Relaxed structures: Fm-3m PbTe(100) on P63mc CdSe(11-20)

5 cells of PbTe(100) on 2 of CdSe(11-20), with [031] along [1-101]; the film is strained by +3.0% and −3.1% in the plane and +0.2% along its normal. The learned potential PET-MAD placed the film on the substrate, for up to three pairs of terminations. DFT then relaxed up to 6 Å on each side of the interface, with the rest of the substrate held and the rest of the film rigid, and the same atoms of each slab alone.

The strained slab of Fm-3m PbTe(100) alone (35 Pb and 35 Te atoms), relaxed in r2SCAN+rVV10:
70
Lattice="7.0487 7.4971 0 -7.0487 7.4971 0 0 0 33.6" pbc="T T F"
Te -1.865 3.86 7.034
Te 3.772 6.859 7.035
Te -0.455 8.358 7.034
Te -4.685 9.859 7.034
Te 0.954 12.856 7.034
Pb -0.506 1.05 7.182
Pb 0.904 5.55 7.181
Pb -3.326 7.051 7.179
Pb 2.314 10.047 7.182
Pb -1.916 11.548 7.18
Pb -1.865 3.916 10.165
Pb 3.776 6.915 10.169
Pb -0.454 8.413 10.169
Pb -4.683 9.915 10.169
Pb 0.955 12.913 10.168
Te -0.446 0.885 10.257
Te 0.962 5.384 10.255
Te -3.266 6.883 10.255
Te 2.373 9.879 10.255
Te -1.856 11.38 10.256
Pb -0.463 0.932 13.538
Te -1.873 3.931 13.538
Pb 0.947 5.43 13.538
Pb -3.282 6.93 13.538
Te 3.766 6.93 13.538
Te -0.463 8.429 13.538
Te -4.692 9.929 13.538
Pb 2.357 9.929 13.538
Pb -1.873 11.428 13.538
Te 0.947 12.928 13.538
Te -0.463 0.932 16.798
Pb -1.873 3.931 16.798
Te 0.947 5.43 16.798
Te -3.282 6.93 16.798
Pb 3.766 6.93 16.798
Pb -0.463 8.429 16.798
Pb -4.692 9.929 16.798
Te 2.357 9.929 16.798
Te -1.873 11.428 16.798
Pb 0.947 12.928 16.798
Pb -0.463 0.932 20.058
Te -1.873 3.931 20.058
Pb 0.947 5.43 20.058
Pb -3.282 6.93 20.058
Te 3.766 6.93 20.058
Te -0.463 8.429 20.058
Te -4.692 9.929 20.058
Pb 2.357 9.929 20.058
Pb -1.873 11.428 20.058
Te 0.947 12.928 20.058
Te -0.462 0.922 23.345
Te 0.948 5.42 23.345
Te -3.281 6.92 23.345
Te 2.358 9.919 23.345
Te -1.871 11.418 23.345
Pb -1.872 3.929 23.444
Pb 3.767 6.927 23.444
Pb -0.462 8.427 23.444
Pb -4.691 9.926 23.444
Pb 0.948 12.925 23.444
Pb -0.478 0.958 26.413
Pb 0.932 5.457 26.413
Pb -3.297 6.956 26.413
Pb 2.342 9.955 26.413
Pb -1.888 11.454 26.413
Te -1.879 3.927 26.566
Te 3.76 6.926 26.566
Te -0.469 8.425 26.566
Te -4.698 9.924 26.566
Te 0.941 12.923 26.566
